Relaxed surfaces of AuO (P42/mmc)

Miller indices refer to the conventional cell with roughly a = 3.2 Å, c = 5.5 Å. A slab's termination, or an adsorbate's site, needn't be the most stable one. Unless it was free, the lattice is the bulk crystal's, which may come from another functional.

A (102) slab (28 Au and 28 O atoms), relaxed in r2SCAN with the first 22 atoms held:
56
Lattice="6.7327 0 0 0 8.5882 0 0 0 28.8494" pbc="T T F"
O 0 4.138 12.335
O 3.366 4.138 12.335
Au 0 6.285 12.335
Au 3.366 6.285 12.335
O 0 8.432 12.335
O 3.366 8.432 12.335
Au 1.683 0.671 13.38
Au 5.05 0.671 13.38
O 0 1.498 14.425
O 3.366 1.498 14.425
Au 0 3.646 14.425
Au 3.366 3.646 14.425
O 0 5.793 14.425
O 3.366 5.793 14.425
Au 1.683 6.62 15.47
Au 5.05 6.62 15.47
Au 0 1.006 16.515
Au 3.366 1.006 16.515
O 0 3.154 16.515
O 3.366 3.154 16.515
O 0 7.448 16.515
O 3.366 7.448 16.515
Au 1.683 0.864 8.103
Au 3.679 2.927 8.197
Au 6.42 2.927 8.197
O 3.671 0.854 8.289
O 6.428 0.854 8.289
O 3.498 4.936 8.296
O 6.601 4.936 8.296
Au 1.683 5.74 9.151
Au 5.05 5.84 9.217
O 3.446 6.78 10.161
O 6.654 6.78 10.161
Au 3.508 0.277 10.29
Au 6.591 0.277 10.29
O 3.409 2.238 10.732
O 6.69 2.238 10.732
Au 1.683 3.138 11.477
Au 5.05 3.175 11.526
Au 1.683 4.116 17.323
Au 5.05 4.153 17.373
O 0.043 5.053 18.117
O 3.324 5.053 18.117
Au 0.142 7.014 18.56
Au 3.225 7.014 18.56
O 0.079 0.511 18.688
O 3.287 0.511 18.688
Au 1.683 1.451 19.632
Au 5.05 1.551 19.698
O 0.132 2.355 20.553
O 3.234 2.355 20.553
O 0.305 6.438 20.561
O 3.062 6.438 20.561
Au 0.312 4.364 20.652
Au 3.054 4.364 20.652
Au 5.05 6.427 20.747
